Relaxed surfaces of BP (F-43m)

Miller indices refer to the conventional cell with roughly a = 4.5 Å. A slab's termination, or an adsorbate's site, needn't be the most stable one. Unless it was free, the lattice is the bulk crystal's, which may come from another functional.

A (110) slab (10 B and 10 P atoms), relaxed in r2SCAN+rVV10:
20
Lattice="3.204 0 0 0 4.5312 0 0 0 28.0581" pbc="T T F"
P 1.602 1.164 6.684
B 0 0.224 7.159
B 1.602 2.241 8.412
P 0 3.344 8.419
P 1.602 1.105 10.016
B 0 4.508 10.034
B 1.602 2.234 11.626
P 0 3.365 11.628
P 1.602 1.101 13.228
B 0 4.501 13.229
B 1.602 2.235 14.829
P 0 3.367 14.83
P 1.602 1.1 16.43
B 0 4.5 16.432
B 1.602 2.242 18.024
P 0 3.371 18.042
P 1.602 1.079 19.639
B 0 4.507 19.646
B 1.602 2.489 20.899
P 0 3.43 21.374

A (110) slab (14 B and 14 P atoms), relaxed in r2SCAN+rVV10 with the first 8 atoms held:
28
Lattice="3.204 0 0 0 4.5312 0 0 0 34.4661" pbc="T T F"
B 1.602 2.266 14.83
P 0 3.398 14.83
B 0 0 16.432
P 1.602 1.133 16.432
B 1.602 2.266 18.034
P 0 3.398 18.034
B 0 0 19.636
P 1.602 1.133 19.636
P 1.602 1.197 6.681
B 0 0.255 7.158
B 1.602 2.271 8.41
P 0 3.375 8.418
B 0 0.007 10.034
P 1.602 1.136 10.015
B 1.602 2.264 11.624
P 0 3.396 11.628
B 0 0 13.229
P 1.602 1.133 13.227
B 1.602 2.266 21.237
P 0 3.398 21.239
P 1.602 1.131 22.839
B 0 4.53 22.842
B 1.602 2.273 24.432
P 0 3.402 24.451
P 1.602 1.109 26.048
B 0 0.005 26.056
B 1.602 2.521 27.308
P 0 3.462 27.785
